Relaxed structures from a DFT study of Si at the coincidence interface of Al(111) with Ti-terminated TiN(111)

They can include metastable forms and reference structures, such as a clean host or a free molecule. Learned potentials proposed many of the starting structures, and made any amorphous part.

A periodic cell (Al77N36SiTi48), relaxed in r2SCAN with the first 37 atoms held:
162
Lattice="9.8873 2.4465 0 -7.0623 7.3394 0 0 0 23.5013" pbc="T T T"
N 0.51 1.651 18.989
N 8.289 2.084 19.009
N -2.309 2.472 18.959
N 5.453 2.889 18.996
N 2.589 3.69 18.996
N -0.232 4.516 18.959
N -3.041 5.292 18.959
N 4.726 5.708 18.989
N -5.85 6.094 19.009
N 1.867 6.548 19.009
N -0.931 7.368 18.989
N -3.736 8.148 18.996
Ti -0.648 2.906 20.138
Ti -3.495 3.637 20.138
Ti -1.439 5.737 20.138
Ti 3.514 6.868 20.136
Ti -6.95 7.361 20.136
Ti 0.68 7.838 20.136
Ti 4.964 1.277 20.159
Ti 2.175 2.038 20.159
Ti 7.121 3.331 20.173
Ti 4.229 4.073 20.159
Ti 1.371 4.913 20.173
Ti -4.187 6.482 20.173
Al 6.525 2.104 22.445
Al 3.789 2.462 22.415
Al 0.879 2.618 22.442
Al 5.379 4.905 22.442
Al 2.732 5.011 22.445
Al -1.953 7.204 22.442
Al -4.951 7.612 22.445
Al -1.913 2.465 22.463
Al -0.424 4.862 22.463
Al -3.245 4.953 22.463
Al 9.144 2.446 22.593
Al 1.126 7.108 22.593
Al 3.923 7.619 22.593
Al -0.504 1.611 1.299
Al 2.329 1.627 1.283
Al 5.143 1.585 1.27
Al 3.775 4.042 1.281
Al 6.567 4.023 1.263
Al -1.896 4.06 1.288
Al 0.96 4.056 1.274
Al -6.156 6.549 1.344
Al -3.334 6.522 1.265
Al -0.467 6.488 1.282
Al 2.402 6.49 1.34
Al 5.174 6.516 1.288
Al 0.902 8.909 1.337
Al 0.902 0.783 3.607
Al -0.502 3.217 3.587
Al 2.321 3.196 3.585
Al 5.134 3.2 3.571
Al 7.948 3.222 3.588
Al 3.747 5.645 3.588
Al -4.731 5.672 3.577
Al -1.911 5.67 3.57
Al 0.911 5.651 3.573
Al 6.561 5.653 3.56
Al -3.329 8.106 3.584
Al -0.529 8.112 3.585
Al 2.313 8.115 3.599
Al 2.304 4.772 5.842
Al 0.848 7.29 5.823
Al 3.721 7.267 5.824
Al -1.957 2.393 5.917
Al 0.873 2.37 5.934
Al 3.702 2.361 5.93
Al 6.505 2.393 5.907
Al 9.335 2.399 5.87
Al -3.319 4.841 5.859
Al -0.518 4.821 5.909
Al 5.117 4.798 5.866
Al -4.752 7.287 5.887
Al -1.943 7.278 5.916
Al 2.188 6.378 7.966
Al 5.183 6.414 8.048
Al 0.807 8.859 8.136
Al 3.665 8.873 8.065
Al -0.636 1.497 8.243
Al 3.696 3.959 8.192
Al -0.522 6.388 8.236
Al -3.376 6.452 8.228
Al 2.208 1.509 8.286
Al 5.081 1.506 8.261
Al 0.882 3.938 8.274
Al -1.949 4.004 8.277
Al 6.475 4.002 8.273
Si 3.588 7.06 9.838
Al 3.463 0.957 10.641
Al -2.186 2.418 10.64
Al 5.553 2.803 10.645
Al 2.588 3.762 10.645
Al -0.386 4.489 10.649
Al 1.41 6.435 10.648
Al 0.506 1.873 10.655
Al 8.382 2.091 10.676
Al -3.07 5.284 10.664
Al 5.098 5.382 10.654
Al -5.689 6.733 10.724
Al -1.016 7.41 10.665
Ti 3.563 6.976 12.681
Ti 0.024 0.066 12.901
Ti 4.979 1.266 12.891
Ti 2.153 2.062 12.861
Ti -0.676 2.895 12.904
Ti 7.088 3.306 12.874
Ti -3.482 3.704 12.884
Ti 4.265 4.09 12.868
Ti 1.428 4.912 12.875
Ti -1.375 5.754 12.878
Ti -4.181 6.575 12.892
Ti 0.721 7.798 12.878
N 1.683 0.439 14.05
N 3.793 2.476 14.049
N 0.975 3.288 14.046
N -1.851 4.116 14.049
N 5.91 4.519 14.038
N -4.695 4.921 13.993
N 3.091 5.348 13.988
N 0.269 6.154 14.036
N 2.396 8.18 13.995
N -1.152 1.263 14.054
N 6.623 1.672 14.05
N -2.551 6.97 14.054
Ti 2.616 3.698 15.245
Ti -3.032 5.33 15.248
Ti 4.723 5.746 15.216
Ti -5.861 6.129 15.223
Ti 1.924 6.56 15.217
Ti 3.321 0.846 15.259
Ti 0.507 1.66 15.26
Ti 8.268 2.072 15.251
Ti -2.329 2.474 15.257
Ti 5.445 2.889 15.256
Ti -0.205 4.524 15.256
Ti -0.909 7.371 15.257
N 0.034 0.018 16.51
N 4.972 1.254 16.52
N 2.15 2.064 16.519
N -0.676 2.88 16.509
N 7.093 3.289 16.515
N -3.514 3.692 16.5
N 4.258 4.107 16.509
N 1.439 4.924 16.504
N -1.39 5.737 16.509
N -4.214 6.541 16.508
N 3.553 6.952 16.501
N 0.738 7.776 16.509
Ti -1.145 1.238 17.785
Ti 6.622 1.665 17.782
Ti 3.79 2.467 17.782
Ti 0.971 3.278 17.779
Ti -1.859 4.098 17.769
Ti 5.903 4.505 17.776
Ti -4.694 4.905 17.775
Ti 3.071 5.322 17.771
Ti 0.261 6.146 17.781
Ti -2.564 6.954 17.779
Ti -5.383 7.753 17.78
Ti 2.38 8.172 17.778

A slab (Al77N36SiTi48, net moment 5.5 μB), relaxed in r2SCAN with the first 37 atoms held:
162
Lattice="9.8873 2.4465 0 -7.0623 7.3394 0 0 0 34.39" pbc="T T F"
N 0.51 1.651 12.613
N 8.289 2.085 12.632
N -2.309 2.472 12.582
N 5.453 2.889 12.619
N 2.589 3.69 12.619
N -0.232 4.516 12.582
N -3.04 5.293 12.582
N 4.727 5.708 12.613
N -5.85 6.095 12.632
N 1.868 6.548 12.632
N -0.93 7.368 12.613
N -3.735 8.148 12.619
Ti 4.965 1.277 13.782
Ti 2.176 2.038 13.782
Ti -0.648 2.907 13.762
Ti 7.121 3.331 13.797
Ti -3.494 3.637 13.762
Ti 4.229 4.073 13.782
Ti 1.372 4.914 13.797
Ti -1.438 5.737 13.762
Ti -4.186 6.482 13.797
Ti 3.514 6.868 13.76
Ti -6.95 7.361 13.76
Ti 0.68 7.838 13.76
Al 3.79 2.463 16.039
Al 6.525 2.105 16.068
Al -1.913 2.465 16.087
Al 0.879 2.618 16.066
Al -0.423 4.862 16.087
Al 5.38 4.905 16.066
Al -3.244 4.954 16.087
Al 2.732 5.011 16.068
Al -1.952 7.204 16.066
Al -4.95 7.612 16.068
Al 9.144 2.447 16.217
Al 1.126 7.108 16.217
Al 3.923 7.62 16.217
Si 3.32 0.832 4.612
Ti 0.044 0.023 6.491
Ti 4.956 1.24 6.487
Ti 2.151 2.048 6.486
Ti -0.674 2.881 6.502
Ti 7.088 3.268 6.502
Ti -3.522 3.69 6.502
Ti 4.253 4.074 6.489
Ti 1.426 4.901 6.503
Ti -1.403 5.742 6.489
Ti -4.21 6.554 6.488
Ti 3.566 6.944 6.503
Ti 0.726 7.779 6.503
N -1.148 1.24 7.636
N -1.863 4.098 7.634
N 5.906 4.498 7.637
N -4.691 4.894 7.649
N 3.08 5.313 7.639
N 0.255 6.138 7.636
N 2.381 8.173 7.637
N 1.672 0.423 7.655
N 6.63 1.654 7.652
N 3.79 2.464 7.656
N 0.955 3.289 7.651
N -2.566 6.949 7.654
Ti 3.319 0.832 8.862
Ti 0.495 1.656 8.867
Ti 8.271 2.058 8.86
Ti -2.329 2.462 8.857
Ti 5.447 2.868 8.87
Ti 2.603 3.689 8.87
Ti -0.216 4.51 8.857
Ti -3.047 5.31 8.865
Ti 4.727 5.717 8.858
Ti -5.86 6.121 8.868
Ti 1.904 6.543 8.861
Ti -0.913 7.366 8.867
N 0.034 0.016 10.132
N 4.971 1.245 10.137
N 2.143 2.054 10.137
N -0.68 2.872 10.124
N 7.091 3.283 10.13
N -3.511 3.681 10.124
N 4.255 4.088 10.133
N 1.43 4.913 10.13
N -1.395 5.733 10.122
N -4.214 6.533 10.133
N 3.548 6.943 10.133
N 0.731 7.77 10.133
Ti -1.146 1.235 11.401
Ti 6.622 1.66 11.402
Ti 3.79 2.462 11.399
Ti 0.967 3.275 11.399
Ti -1.86 4.094 11.384
Ti 5.903 4.5 11.396
Ti -4.693 4.902 11.404
Ti 3.071 5.315 11.399
Ti 0.258 6.141 11.402
Ti -2.565 6.953 11.395
Ti -5.383 7.753 11.398
Ti 2.377 8.172 11.406
Al -0.465 1.649 18.426
Al 5.185 1.634 18.418
Al 2.376 1.672 18.416
Al -1.859 4.095 18.413
Al 0.998 4.096 18.403
Al 3.813 4.091 18.42
Al 6.601 4.071 18.409
Al -0.437 6.525 18.423
Al -3.287 6.564 18.404
Al 5.213 6.559 18.426
Al 2.43 6.534 18.479
Al -6.113 6.591 18.48
Al 0.932 8.953 18.482
Al 0.961 0.854 20.743
Al -0.448 3.287 20.702
Al 2.38 3.286 20.735
Al 5.193 3.285 20.735
Al 8.01 3.288 20.724
Al -4.676 5.742 20.724
Al -1.867 5.732 20.703
Al 0.963 5.72 20.726
Al 3.801 5.726 20.748
Al 6.614 5.729 20.704
Al -3.279 8.187 20.734
Al -0.467 8.17 20.743
Al 2.376 8.178 20.751
Al -1.873 2.485 23.02
Al 0.947 2.49 23.045
Al 6.595 2.477 23.047
Al 9.421 2.494 23.035
Al -3.283 4.929 23.024
Al -0.459 4.922 23.017
Al 2.376 4.926 23.049
Al 5.197 4.932 23.046
Al -1.874 7.366 23.043
Al 0.954 7.361 23.034
Al 3.79 7.38 23.037
Al 3.776 2.483 23.068
Al -4.701 7.388 23.05
Al -0.527 1.676 25.346
Al -1.872 4.115 25.344
Al 0.974 4.114 25.326
Al 6.589 4.104 25.335
Al -0.43 6.502 25.334
Al -6.155 6.633 25.329
Al -3.297 6.583 25.332
Al 2.434 6.566 25.324
Al 0.914 8.949 25.32
Al 5.174 1.622 25.373
Al 2.334 1.709 25.37
Al 3.828 4.126 25.376
Al 5.223 6.629 25.363
Al 0.754 1.371 27.715
Al -2.079 2.449 27.663
Al 5.451 3.064 27.697
Al 2.423 3.584 27.683
Al -0.307 4.753 27.66
Al -3.117 5.139 27.672
Al 4.439 5.61 27.746
Al -0.805 7.684 27.729
Al -3.544 8.097 27.684
Al 8.426 2.139 27.896
Al 1.796 6.607 27.916
Al 4.098 8.384 27.878

A slab (Al77N36SiTi48, net moment 5.6 μB), relaxed in r2SCAN with the first 37 atoms held:
162
Lattice="9.8873 2.4465 0 -7.0623 7.3394 0 0 0 34.39" pbc="T T F"
N 0.51 1.651 12.613
N 8.289 2.085 12.632
N -2.309 2.472 12.582
N 5.453 2.889 12.619
N 2.589 3.69 12.619
N -0.232 4.516 12.582
N -3.04 5.293 12.582
N 4.727 5.708 12.613
N -5.85 6.095 12.632
N 1.868 6.548 12.632
N -0.93 7.368 12.613
N -3.735 8.148 12.619
Ti 4.965 1.277 13.782
Ti 2.176 2.038 13.782
Ti -0.648 2.907 13.762
Ti 7.121 3.331 13.797
Ti -3.494 3.637 13.762
Ti 4.229 4.073 13.782
Ti 1.372 4.914 13.797
Ti -1.438 5.737 13.762
Ti -4.186 6.482 13.797
Ti 3.514 6.868 13.76
Ti -6.95 7.361 13.76
Ti 0.68 7.838 13.76
Al 3.79 2.463 16.039
Al 6.525 2.105 16.068
Al -1.913 2.465 16.087
Al 0.879 2.618 16.066
Al -0.423 4.862 16.087
Al 5.38 4.905 16.066
Al -3.244 4.954 16.087
Al 2.732 5.011 16.068
Al -1.952 7.204 16.066
Al -4.95 7.612 16.068
Al 9.144 2.447 16.217
Al 1.126 7.108 16.217
Al 3.923 7.62 16.217
Si -1.861 4.1 4.582
Ti 0.031 0.022 6.496
Ti 4.974 1.242 6.494
Ti 2.139 2.05 6.494
Ti -0.703 2.892 6.509
Ti 7.088 3.296 6.492
Ti -3.481 3.693 6.51
Ti 4.255 4.101 6.494
Ti 1.42 4.905 6.493
Ti -1.397 5.7 6.511
Ti -4.202 6.531 6.493
Ti 3.554 6.941 6.496
Ti 0.722 7.77 6.496
N 1.676 0.419 7.638
N -1.155 1.231 7.641
N 6.617 1.655 7.638
N 3.789 2.464 7.638
N 0.974 3.281 7.642
N 5.905 4.493 7.643
N -4.692 4.915 7.641
N 3.076 5.316 7.638
N 0.267 6.137 7.641
N -2.573 6.955 7.643
N 2.377 8.172 7.635
N -1.86 4.094 7.721
Ti 3.316 0.833 8.859
Ti 0.493 1.651 8.855
Ti 8.264 2.054 8.858
Ti -2.333 2.446 8.871
Ti 5.438 2.868 8.859
Ti 2.615 3.689 8.859
Ti -0.197 4.509 8.871
Ti -3.051 5.328 8.871
Ti 4.735 5.725 8.855
Ti -5.864 6.133 8.858
Ti 1.907 6.543 8.858
Ti -0.921 7.354 8.855
N 0.027 0.014 10.133
N 4.966 1.244 10.134
N 2.146 2.054 10.134
N -0.677 2.869 10.128
N 7.088 3.278 10.133
N -3.513 3.682 10.128
N 4.257 4.092 10.134
N 1.435 4.912 10.133
N -1.391 5.732 10.128
N -4.216 6.538 10.133
N 3.55 6.946 10.133
N 0.73 7.769 10.133
Ti -1.144 1.235 11.404
Ti 6.62 1.66 11.397
Ti 3.79 2.462 11.4
Ti 0.97 3.273 11.399
Ti -1.86 4.094 11.383
Ti 5.902 4.499 11.399
Ti -4.695 4.903 11.404
Ti 3.07 5.315 11.397
Ti 0.258 6.143 11.404
Ti -2.564 6.955 11.399
Ti -5.383 7.752 11.397
Ti 2.377 8.171 11.405
Al -0.464 1.649 18.427
Al 5.185 1.634 18.418
Al 2.377 1.672 18.416
Al -1.859 4.095 18.413
Al 0.998 4.096 18.403
Al 3.814 4.091 18.42
Al 6.601 4.071 18.409
Al -0.437 6.525 18.423
Al -3.287 6.564 18.404
Al 5.214 6.56 18.426
Al 2.431 6.534 18.479
Al -6.112 6.591 18.48
Al 0.932 8.953 18.482
Al 0.962 0.854 20.743
Al -0.448 3.287 20.702
Al 2.38 3.286 20.735
Al 5.194 3.285 20.735
Al 8.011 3.287 20.724
Al -4.675 5.742 20.724
Al -1.866 5.732 20.703
Al 0.964 5.72 20.726
Al 3.802 5.726 20.748
Al 6.614 5.73 20.704
Al -3.278 8.187 20.734
Al -0.467 8.17 20.742
Al 2.377 8.178 20.751
Al -1.872 2.485 23.02
Al 0.947 2.489 23.045
Al 6.596 2.477 23.047
Al 9.422 2.494 23.035
Al -3.282 4.929 23.024
Al -0.458 4.921 23.017
Al 2.377 4.926 23.048
Al 5.198 4.932 23.046
Al -4.7 7.388 23.05
Al -1.873 7.366 23.043
Al 0.954 7.361 23.033
Al 3.791 7.381 23.037
Al 3.777 2.483 23.068
Al -0.526 1.676 25.346
Al -1.871 4.115 25.343
Al 0.975 4.114 25.326
Al 6.591 4.104 25.334
Al -0.429 6.502 25.334
Al -6.154 6.633 25.329
Al -3.296 6.583 25.332
Al 2.435 6.566 25.324
Al 0.914 8.949 25.32
Al 5.175 1.622 25.373
Al 2.335 1.709 25.37
Al 3.829 4.126 25.376
Al 5.223 6.629 25.363
Al 0.757 1.37 27.715
Al -2.077 2.449 27.663
Al 5.454 3.064 27.697
Al 2.425 3.585 27.683
Al -0.305 4.753 27.659
Al -3.114 5.14 27.672
Al 4.442 5.61 27.746
Al -0.801 7.684 27.729
Al -3.541 8.097 27.684
Al 8.43 2.138 27.896
Al 1.799 6.607 27.916
Al 4.101 8.384 27.877

A slab (Al76N36SiTi48, net moment 5.5 μB), relaxed in r2SCAN with the first 37 atoms held:
161
Lattice="9.8873 2.4465 0 -7.0623 7.3394 0 0 0 34.39" pbc="T T F"
N 0.51 1.651 12.613
N 8.289 2.085 12.632
N -2.309 2.472 12.582
N 5.453 2.889 12.619
N 2.589 3.69 12.619
N -0.232 4.516 12.582
N -3.04 5.293 12.582
N 4.727 5.708 12.613
N -5.85 6.095 12.632
N 1.868 6.548 12.632
N -0.93 7.368 12.613
N -3.735 8.148 12.619
Ti 4.965 1.277 13.782
Ti 2.176 2.038 13.782
Ti -0.648 2.907 13.762
Ti 7.121 3.331 13.797
Ti -3.494 3.637 13.762
Ti 4.229 4.073 13.782
Ti 1.372 4.914 13.797
Ti -1.438 5.737 13.762
Ti -4.186 6.482 13.797
Ti 3.514 6.868 13.76
Ti -6.95 7.361 13.76
Ti 0.68 7.838 13.76
Al 3.79 2.463 16.039
Al 6.525 2.105 16.068
Al -1.913 2.465 16.087
Al 0.879 2.618 16.066
Al -0.423 4.862 16.087
Al 5.38 4.905 16.066
Al -3.244 4.954 16.087
Al 2.732 5.011 16.068
Al -1.952 7.204 16.066
Al -4.95 7.612 16.068
Al 9.144 2.447 16.217
Al 1.126 7.108 16.217
Al 3.923 7.62 16.217
Si 1.905 6.539 4.612
Ti 4.976 1.252 6.501
Ti 2.131 2.058 6.501
Ti -0.67 2.867 6.501
Ti 7.075 3.272 6.502
Ti -3.511 3.699 6.502
Ti 4.245 4.109 6.488
Ti 1.439 4.921 6.488
Ti -1.369 5.732 6.489
Ti -4.209 6.53 6.502
Ti 3.542 6.944 6.488
Ti -7.044 7.338 6.492
Ti 0.738 7.756 6.488
N 1.671 0.418 7.638
N -1.152 1.235 7.637
N 3.788 2.466 7.64
N -1.856 4.095 7.635
N 5.905 4.504 7.638
N -4.672 4.912 7.649
N -2.562 6.95 7.638
N 6.606 1.66 7.651
N 0.962 3.264 7.65
N 3.082 5.316 7.655
N 0.258 6.135 7.653
N 2.378 8.172 7.654
Ti 3.319 0.832 8.862
Ti 0.496 1.641 8.858
Ti 8.256 2.058 8.868
Ti -2.328 2.461 8.857
Ti 5.434 2.875 8.861
Ti 2.606 3.681 8.87
Ti -0.208 4.495 8.864
Ti -3.033 5.318 8.856
Ti 4.736 5.73 8.867
Ti -5.854 6.126 8.868
Ti 1.905 6.543 8.862
Ti -0.921 7.368 8.867
N 0.028 0.009 10.132
N 4.967 1.245 10.134
N 2.145 2.05 10.135
N -0.68 2.869 10.124
N 7.089 3.283 10.13
N -3.508 3.683 10.124
N 4.253 4.096 10.133
N 1.431 4.909 10.133
N -1.386 5.73 10.123
N -4.212 6.536 10.13
N 3.552 6.945 10.136
N 0.727 7.771 10.136
Ti -1.145 1.236 11.401
Ti 6.62 1.66 11.402
Ti 3.791 2.462 11.401
Ti 0.968 3.273 11.399
Ti -1.861 4.094 11.384
Ti 5.903 4.499 11.396
Ti -4.692 4.903 11.404
Ti 3.07 5.315 11.398
Ti 0.259 6.141 11.4
Ti -2.565 6.952 11.396
Ti -5.384 7.753 11.399
Ti 2.377 8.17 11.404
Al 5.192 1.635 18.421
Al -0.455 1.651 18.431
Al 2.379 1.671 18.422
Al -1.857 4.097 18.424
Al 0.997 4.101 18.411
Al 3.818 4.091 18.419
Al 6.611 4.074 18.411
Al -0.432 6.527 18.431
Al -3.284 6.562 18.41
Al 5.216 6.559 18.431
Al 2.432 6.533 18.483
Al -6.105 6.588 18.484
Al 0.94 8.955 18.485
Al -0.448 3.293 20.715
Al 2.383 3.294 20.741
Al 5.204 3.284 20.733
Al 8.02 3.29 20.735
Al -4.67 5.734 20.74
Al -1.862 5.733 20.719
Al 0.964 5.73 20.746
Al 6.624 5.728 20.719
Al -3.275 8.181 20.738
Al 0.964 0.855 20.759
Al 3.806 5.727 20.751
Al -0.46 8.173 20.755
Al 2.374 8.181 20.763
Al 0.951 2.486 23.04
Al 3.777 2.481 23.047
Al -0.454 4.93 23.047
Al 5.197 4.929 23.045
Al 3.797 7.378 23.03
Al -1.87 2.502 23.06
Al 6.608 2.49 23.057
Al 9.436 2.505 23.061
Al -3.263 4.925 23.051
Al 2.353 4.922 23.053
Al -4.673 7.372 23.052
Al -1.856 7.377 23.05
Al 0.95 7.373 23.064
Al 2.357 1.682 25.342
Al 5.192 1.668 25.336
Al 3.759 4.117 25.324
Al 6.601 4.121 25.335
Al -6.097 6.59 25.341
Al 2.392 6.574 25.315
Al 5.206 6.571 25.33
Al 0.966 9.012 25.35
Al -0.476 1.714 25.377
Al -1.857 4.135 25.435
Al 0.915 4.121 25.396
Al -3.259 6.541 25.358
Al -0.483 6.547 25.398
Al 0.917 0.931 27.643
Al 2.361 3.323 27.645
Al 5.156 3.308 27.645
Al 6.586 5.72 27.648
Al -4.651 5.793 27.642
Al 1.079 5.834 27.617
Al 3.846 5.774 27.631
Al -3.269 8.194 27.634
Al 8.005 3.293 27.661
Al -0.441 8.199 27.663
Al 2.453 8.223 27.66

A slab (Al77N36Ti48, net moment 7.2 μB), relaxed in r2SCAN with the first 37 atoms held:
161
Lattice="9.8873 2.4465 0 -7.0623 7.3394 0 0 0 34.39" pbc="T T F"
N 0.51 1.651 12.613
N 8.289 2.085 12.632
N -2.309 2.472 12.582
N 5.453 2.889 12.619
N 2.589 3.69 12.619
N -0.232 4.516 12.582
N -3.04 5.293 12.582
N 4.727 5.708 12.613
N -5.85 6.095 12.632
N 1.868 6.548 12.632
N -0.93 7.368 12.613
N -3.735 8.148 12.619
Ti 4.965 1.277 13.782
Ti 2.176 2.038 13.782
Ti -0.648 2.907 13.762
Ti 7.121 3.331 13.797
Ti -3.494 3.637 13.762
Ti 4.229 4.073 13.782
Ti 1.372 4.914 13.797
Ti -1.438 5.737 13.762
Ti -4.186 6.482 13.797
Ti 3.514 6.868 13.76
Ti -6.95 7.361 13.76
Ti 0.68 7.838 13.76
Al 3.79 2.463 16.039
Al 6.525 2.105 16.068
Al -1.913 2.465 16.087
Al 0.879 2.618 16.066
Al -0.423 4.862 16.087
Al 5.38 4.905 16.066
Al -3.244 4.954 16.087
Al 2.732 5.011 16.068
Al -1.952 7.204 16.066
Al -4.95 7.612 16.068
Al 9.144 2.447 16.217
Al 1.126 7.108 16.217
Al 3.923 7.62 16.217
Ti 0.025 0.02 6.503
Ti 4.968 1.244 6.501
Ti 2.144 2.058 6.501
Ti -0.681 2.873 6.502
Ti 7.085 3.282 6.503
Ti -3.509 3.689 6.503
Ti 4.26 4.096 6.501
Ti 1.437 4.912 6.501
Ti -1.389 5.729 6.502
Ti -4.213 6.544 6.503
Ti 3.554 6.95 6.503
Ti 0.729 7.767 6.502
N 1.673 0.424 7.646
N -1.151 1.241 7.644
N 6.616 1.652 7.646
N 3.79 2.465 7.648
N 0.966 3.28 7.645
N -1.86 4.096 7.642
N 5.909 4.503 7.645
N -4.686 4.91 7.644
N 3.082 5.319 7.646
N 0.258 6.137 7.643
N -2.566 6.951 7.645
N 2.378 8.173 7.644
Ti 3.319 0.833 8.866
Ti 0.498 1.648 8.863
Ti 8.266 2.057 8.864
Ti -2.328 2.463 8.861
Ti 5.439 2.872 8.865
Ti 2.613 3.688 8.865
Ti -0.211 4.506 8.861
Ti -3.039 5.318 8.861
Ti 4.73 5.724 8.863
Ti -5.862 6.131 8.864
Ti 1.905 6.544 8.864
Ti -0.919 7.361 8.863
N 0.029 0.015 10.134
N 4.968 1.245 10.135
N 2.146 2.053 10.135
N -0.678 2.872 10.125
N 7.09 3.282 10.131
N -3.51 3.684 10.125
N 4.256 4.094 10.135
N 1.432 4.913 10.131
N -1.391 5.73 10.125
N -4.214 6.536 10.131
N 3.55 6.945 10.134
N 0.729 7.771 10.134
Ti -1.146 1.237 11.402
Ti 6.62 1.66 11.4
Ti 3.79 2.463 11.402
Ti 0.969 3.274 11.398
Ti -1.86 4.094 11.385
Ti 5.904 4.5 11.398
Ti -4.693 4.904 11.402
Ti 3.071 5.315 11.401
Ti 0.258 6.141 11.402
Ti -2.564 6.953 11.398
Ti -5.383 7.753 11.401
Ti 2.378 8.172 11.407
Al 5.18 1.631 18.419
Al -0.462 1.651 18.43
Al 2.371 1.669 18.421
Al -1.864 4.093 18.418
Al 0.987 4.1 18.411
Al 3.805 4.091 18.421
Al 6.599 4.071 18.407
Al -0.445 6.526 18.427
Al -3.294 6.559 18.406
Al 5.207 6.559 18.429
Al 2.421 6.534 18.484
Al -6.116 6.585 18.482
Al 0.929 8.952 18.484
Al 0.952 0.851 20.749
Al -0.465 3.291 20.716
Al 2.364 3.29 20.734
Al 5.184 3.284 20.729
Al 8.001 3.287 20.731
Al -4.69 5.735 20.733
Al -1.881 5.733 20.706
Al 0.947 5.729 20.738
Al 6.607 5.726 20.708
Al -3.296 8.18 20.733
Al 3.79 5.727 20.75
Al -0.48 8.17 20.75
Al 2.363 8.177 20.759
Al 0.934 2.484 23.04
Al 3.761 2.483 23.046
Al 6.585 2.487 23.048
Al 9.416 2.486 23.042
Al -3.306 4.929 23.039
Al -0.482 4.927 23.036
Al 2.341 4.924 23.043
Al 5.174 4.932 23.045
Al -1.888 7.376 23.043
Al 3.764 7.373 23.048
Al -1.89 2.498 23.051
Al -4.703 7.374 23.055
Al 0.921 7.365 23.054
Al -0.494 1.683 25.345
Al 2.344 1.669 25.338
Al 5.17 1.678 25.342
Al 0.924 4.121 25.344
Al 3.757 4.12 25.33
Al 6.588 4.133 25.337
Al -6.128 6.577 25.345
Al 2.331 6.563 25.34
Al 5.167 6.571 25.344
Al 0.932 9.008 25.341
Al -1.899 4.148 25.364
Al -3.292 6.554 25.37
Al -0.512 6.553 25.367
Al -3.312 8.191 27.649
Al 0.89 0.905 27.658
Al -0.506 3.332 27.651
Al 2.35 3.29 27.653
Al 5.161 3.331 27.661
Al 7.966 3.263 27.664
Al 3.725 5.745 27.663
Al -4.717 5.762 27.653
Al 0.911 5.755 27.653
Al 6.574 5.761 27.656
Al -0.503 8.186 27.651
Al 2.38 8.21 27.667
